Relaxed structures from a DFT study of NH2 adsorbed on hydroxylated rutile SnO2(110), with 4.7 terminal OH and 4.7 bridging OH per nm²

They can include metastable forms and reference structures, such as a clean host or a free molecule. Learned potentials proposed many of the starting structures, and made any amorphous part.

A slab (H24O108Sn48), relaxed in r2SCAN+rVV10 with the first 90 atoms held:
180
Lattice="11.7086 0 0 4.0184 10.9974 0 0 0 32" pbc="T T F"
H 0.828 0.143 5.003
H 3.453 1.976 5.006
H 6.062 3.806 5
H 8.692 5.643 5.003
H 11.317 7.475 5.007
H 13.927 9.304 5.001
O 2.922 1.295 5.444
O 5.537 3.125 5.444
O 8.164 4.962 5.444
O 10.786 6.794 5.445
O 13.402 8.622 5.445
O 4.319 10.459 5.444
H 6.565 1.755 5.693
H 9.187 3.588 5.692
H 11.807 5.422 5.694
H 2.718 7.256 5.695
H 5.341 9.089 5.694
H 7.963 10.921 5.693
O 7.095 1.01 6.107
O 9.716 2.843 6.107
O 12.337 4.676 6.109
O 3.249 6.51 6.108
O 5.871 8.343 6.108
O 8.492 10.176 6.108
O 9.669 0.12 7.24
O 12.29 1.953 7.241
O 3.202 3.786 7.242
O 5.824 5.619 7.24
O 8.445 7.452 7.241
O 11.066 9.284 7.242
Sn 2.659 1.777 7.392
Sn 5.279 3.61 7.392
Sn 7.901 5.443 7.391
Sn 10.522 7.275 7.392
Sn 13.143 9.109 7.392
Sn 4.056 10.942 7.392
Sn 8.5 1.793 7.465
Sn 11.122 3.626 7.466
Sn 2.034 5.459 7.466
Sn 4.655 7.292 7.465
Sn 7.277 9.125 7.465
Sn 9.898 10.958 7.466
O 4.719 1.633 7.638
O 7.339 3.466 7.635
O 9.961 5.299 7.638
O 12.582 7.132 7.638
O 3.494 8.965 7.635
O 6.116 10.798 7.637
O 7.262 0.776 8.745
O 9.883 2.609 8.745
O 12.504 4.442 8.746
O 3.417 6.274 8.745
O 6.038 8.107 8.745
O 8.659 9.94 8.746
O 11.658 0.071 9.449
O 2.571 1.904 9.449
O 5.192 3.738 9.449
O 7.813 5.571 9.449
O 10.434 7.403 9.45
O 13.056 9.236 9.45
Sn 1.314 0.911 10.747
O 5.114 1.058 10.712
Sn 3.936 2.744 10.747
O 7.735 2.891 10.712
Sn 6.556 4.577 10.747
O 10.356 4.724 10.713
Sn 9.178 6.41 10.747
O 12.977 6.557 10.713
Sn 11.799 8.243 10.747
O 3.89 8.39 10.713
Sn 14.42 10.076 10.748
O 6.511 10.223 10.714
Sn 7.173 0.904 10.802
Sn 9.794 2.737 10.802
Sn 12.415 4.57 10.802
Sn 3.328 6.403 10.802
Sn 5.949 8.236 10.802
Sn 8.57 10.069 10.803
O 9.226 0.759 10.857
O 11.847 2.592 10.857
O 2.76 4.425 10.857
O 5.381 6.258 10.858
O 8.002 8.091 10.858
O 10.623 9.924 10.857
O 2.657 1.782 12.054
O 5.278 3.615 12.054
O 7.899 5.448 12.054
O 10.52 7.28 12.055
O 13.141 9.114 12.055
O 4.054 10.947 12.054
O 12.362 4.64 12.846
O 3.278 6.477 12.847
O 5.898 8.307 12.847
O 8.523 10.142 12.847
O 7.125 0.975 12.85
O 9.743 2.807 12.85
O 9.642 0.164 14.047
O 12.261 1.998 14.045
O 3.178 3.832 14.041
O 5.795 5.664 14.042
O 8.417 7.494 14.047
O 11.04 9.33 14.047
Sn 11.695 0.018 14.099
Sn 2.607 1.854 14.099
Sn 5.23 3.685 14.101
Sn 7.849 5.516 14.1
Sn 13.709 5.511 14.145
Sn 10.47 7.353 14.102
Sn 7.242 9.177 14.15
Sn 13.093 9.184 14.1
Sn 5.847 0.016 14.16
O 4.665 1.699 14.188
Sn 8.466 1.845 14.162
O 7.287 3.531 14.19
Sn 11.084 3.678 14.158
O 9.91 5.366 14.19
O 12.529 7.196 14.194
Sn 4.621 7.344 14.155
O 3.443 9.029 14.186
O 6.064 10.864 14.19
O 12.466 4.513 15.445
O 8.609 10.006 15.445
O 7.21 0.856 15.461
O 9.825 2.692 15.461
O 3.359 6.349 15.453
O 5.986 8.182 15.45
O 11.607 0.141 16.152
O 2.516 1.99 16.155
O 5.144 3.815 16.158
O 7.759 5.634 16.156
O 10.383 7.481 16.162
O 13.009 9.305 16.157
O 5.052 1.112 17.23
O 10.333 4.81 17.235
O 7.689 2.953 17.299
O 12.924 6.615 17.298
O 3.836 8.455 17.261
O 6.462 10.285 17.257
Sn 1.283 0.957 17.426
Sn 3.909 2.789 17.433
Sn 9.14 6.452 17.43
Sn 11.767 8.295 17.433
Sn 14.384 10.133 17.438
Sn 7.119 0.977 17.528
Sn 9.742 2.815 17.526
Sn 6.523 4.623 17.453
Sn 12.37 4.631 17.494
Sn 3.281 6.479 17.506
Sn 5.898 8.309 17.506
Sn 8.521 10.137 17.499
O 11.822 2.623 17.643
O 9.196 0.805 17.659
O 2.737 4.469 17.692
O 5.354 6.3 17.659
O 7.975 8.13 17.656
O 10.596 9.96 17.654
O 2.682 1.747 18.795
O 5.305 3.562 18.797
O 7.938 5.405 18.792
O 10.533 7.264 18.804
O 13.167 9.08 18.795
O 4.09 10.908 18.79
H 3.212 0.999 19.204
H 5.834 2.796 19.204
H 8.475 4.64 19.195
H 13.703 8.347 19.213
H 4.621 10.161 19.201
H 11.02 6.57 19.298
O 9.464 3.342 19.448
O 8.258 10.626 19.448
O 6.735 1.422 19.452
O 12.032 4.945 19.474
O 3.075 6.999 19.459
O 5.641 8.793 19.454
H 6.148 0.747 19.824
H 10.295 3.738 19.758
H 5.094 8.119 19.883
H 7.74 9.942 19.895
H 12.618 4.441 20.047
H 2.626 6.312 19.964
